Relaxed structures from a DFT study of the aqueous cleavage of the Si-N bond of Si(OH)3-NHSiH3 (a cluster model of silicon nitride) by water (helped by H3PO4); 3 further explicit waters

They can include metastable forms and fragments. Learned potentials proposed many of the starting structures.

The reactants' complex (18 H, 1 N, 11 O, 1 P and 2 Si atoms, singlet), relaxed in B3LYP-D4 in a continuum of water:
33
pbc="F F F"
O -0.902 1.371 0.195
Si -0.919 0.613 -1.265
O 0.261 -0.547 -1.336
O -2.331 -0.181 -1.442
N -0.724 1.807 -2.462
Si -0.623 3.53 -2.265
O -2.579 -2.278 0.322
O 1.142 -3.713 2.314
P 1.171 -2.482 1.499
O 2.629 -2.166 1
O 0.719 -1.171 2.245
O 0.236 -2.638 0.231
O 1.5 1.406 1.44
O -1.72 -0.441 2.207
O 2.758 0.015 -0.496
H -0.028 1.514 0.642
H 1.206 -0.276 -1.206
H -2.495 -0.967 -0.865
H -0.667 1.48 -3.428
H -0.402 4.116 -3.608
H -1.867 4.101 -1.685
H 0.499 3.915 -1.372
H -3.249 -2.977 0.276
H -1.709 -2.724 0.304
H 0.226 -1.848 -0.401
H 2.739 -1.35 0.421
H -0.293 -0.944 2.259
H 1.776 2.065 2.095
H 1.359 0.567 1.929
H -1.604 0.306 1.58
H -2.2 -1.118 1.678
H 3.563 0.297 -0.957
H 2.525 0.72 0.155

The products' complex (18 H, 1 N, 11 O, 1 P and 2 Si atoms, singlet), relaxed in B3LYP-D4 in a continuum of water:
33
pbc="F F F"
O 1.687 1.742 -0.47
Si 2.131 0.461 -1.351
O 2.383 -0.815 -0.336
O 3.514 0.936 -2.089
N 0.661 -0.705 1.983
Si 1.281 -0.618 3.685
O -1.204 -1.373 -1.511
O -2.175 1.067 -0.959
P -1.987 1.566 0.559
O -0.513 1.512 0.92
O -2.681 2.876 0.694
O -2.765 0.482 1.443
O -0.632 1.958 -3.144
O 0.993 -0.023 -2.427
O -1.704 -1.974 1.104
H 0.816 1.705 0.024
H 2.484 -1.707 -0.704
H 3.926 0.344 -2.735
H 0.201 0.196 1.663
H 1.882 -1.931 3.989
H 0.108 -0.328 4.531
H 2.274 0.472 3.704
H -1.642 -1.835 -2.242
H -2.233 -2.772 1.253
H -1.862 0.134 -1.143
H -1.268 1.805 -2.412
H 0.428 0.7 -2.827
H -1.15 1.861 -3.957
H 1.397 -0.892 1.272
H -0.08 -1.421 1.839
H -0.341 -1.049 -1.866
H -2.405 -0.446 1.378
H -1.524 -1.93 0.134

An intermediate (18 H, 1 N, 11 O, 1 P and 2 Si atoms, singlet), relaxed in B3LYP-D4 in a continuum of water:
33
pbc="F F F"
O -2.273 -0.528 0.222
Si -1.486 0.949 0.023
O -2.012 1.226 -1.61
O -2.169 2.322 0.685
N -0.799 0.637 1.88
Si -0.036 2.031 2.733
O -0.425 -2.61 0.088
O 3.839 -1.226 1.912
P 2.666 -1.097 1.022
O 2.923 -1.821 -0.356
O 1.358 -1.707 1.645
O 2.367 0.422 0.72
O 0.128 0.929 -0.445
O 1.009 -1.906 -2.165
O -0.056 0.374 -3.219
H -2.835 -0.774 -0.528
H -2.966 1.262 -1.77
H -2.587 2.918 0.046
H -0.158 -0.169 1.868
H -1.101 2.741 3.467
H 0.958 1.479 3.68
H 0.627 2.902 1.747
H 0.642 -2.102 1.003
H -0.026 -2.441 -0.798
H -1.605 0.314 2.427
H 2.195 -1.792 -1.054
H -1.144 -1.942 0.169
H 0.284 0.891 -1.41
H 1.491 0.616 0.246
H 1.186 -2.54 -2.878
H 0.67 -1.086 -2.602
H 0.259 1.019 -3.87
H -0.923 0.707 -2.876

An intermediate (18 H, 1 N, 11 O, 1 P and 2 Si atoms, singlet), relaxed in B3LYP-D4 in a continuum of water:
33
pbc="F F F"
O 1.002 -2.747 -0.863
Si 0.047 -1.414 -0.618
O 0.677 0.103 -0.83
O -1.573 -1.536 -0.317
N -0.335 -1.45 -2.536
Si 0.937 -0.779 -3.637
O 2.712 -0.655 2.128
O -2.696 1.611 1.019
P -1.864 1.131 2.287
O -2.924 1.339 3.473
O -1.634 -0.364 2.236
O -0.652 1.995 2.487
O 1.627 1.624 1.182
O 0.418 -1.467 1.214
O -1.338 1.972 -1.206
H 1.39 -3.149 -0.072
H 1.079 0.607 -0.075
H -1.213 -0.935 -2.684
H -0.559 -2.419 -2.797
H 0.727 0.678 -3.719
H 2.262 -1.133 -3.098
H 0.73 -1.409 -4.959
H 3.475 -0.954 1.609
H 2.537 0.273 1.833
H -2.153 1.767 0.183
H -3.128 2.27 3.663
H -1.861 -1.248 0.575
H 0.785 1.809 1.689
H 1.996 2.483 0.931
H 1.337 -1.216 1.561
H -0.291 -0.992 1.768
H -0.94 2.855 -1.263
H -0.576 1.348 -1.163
